Triclinic Sc2Re2BC2 from first principles

Sc2Re2BC2 was built from Sc2Mo2C3 (C2/m; itself a constructed crystal) by replacing 33.3% of the C by B in an ordered pattern, then replacing Mo by Re.

Structure relaxed by r2SCAN in our DFT code. Relaxed separately: the hybrid HSE06 (our DFT code), PBEsol (our DFT code) and the machine-learned potential SevenNet-0.

Computing times, on virtual CPUs of a shared AMD EPYC server
Method | k-points | One run
r2SCAN (our DFT code) | 7×6×7 | 2.7 min on 2 CPUs
r2SCAN (VASP) | 7×6×7 | not given
PBEsol (our DFT code) | 7×6×7 | 3.1 min on 1 CPU
OFR2 (VASP) | 7×6×7 | not given
r2SCAN+SOC (our DFT code) | 7×6×7 | 2.7 min on 6 CPUs
HSE06 (our DFT code) | 7×6×7 | 2.3 min on 8 CPUs
HSE03 (our DFT code) | 7×6×7 | 2.4 min on 8 CPUs
SevenNet-0 | n/a | under 1 s on 1 CPU
One run is the wall time to compute the 14-atom cell from scratch, at fixed geometry with those k-points, plus any analysis of its bands, orbitals and charges, which differs between methods.

The formation energy's elemental references include diamond-cubic C. HSE06 tends to make a metal's bands too wide and its moments too large, so a GGA is often nearer to measurement. The density of states is a broadened average over interpolated bands, and can be 20% or more from the value at the Fermi level itself.

The crystal is triclinic (P1). Its primitive cell in fractional coordinates:
a, b, c = 5.881, 6.334, 6.331 Å; α, β, γ = 59.52°, 115.67°, 99.49°
B 0.9961 0 0.0003
B 0.4918 0.2484 0.492
C 0.0006 0.5013 0.4991
C 0.4822 0.7455 0.9907
C 0.5132 0.7523 0.5052
C 0.5193 0.2509 0.0124
Sc 0.7659 0.8908 0.2789
Sc 0.7754 0.3999 0.783
Sc 0.2257 0.1067 0.723
Sc 0.2256 0.6105 0.2177
Re 0.3116 0.0889 0.2367
Re 0.3042 0.5799 0.7377
Re 0.686 0.9039 0.7644
Re 0.7025 0.421 0.2589

Property | r2SCAN | HSE06 | PBEsol | SevenNet-0
Formation energy (eV/atom) | −0.492 | −0.462 | −0.415 | −0.430
Volume per atom (Å³) | 13.05 | 12.91 | 12.75 | 13.16
Bulk modulus (GPa) | n/a | n/a | n/a | 161
Density of states within 0.4 eV of E_F (states/eV per atom) | 0.38 | 0.29 | 0.39 | n/a

It has no band gap in r2SCAN, and the states at the Fermi level are mainly Re d and Sc d. It has none in HSE06 or HSE03 either.

At 0 K, SevenNet-0 finds no imaginary vibration at the zone centre.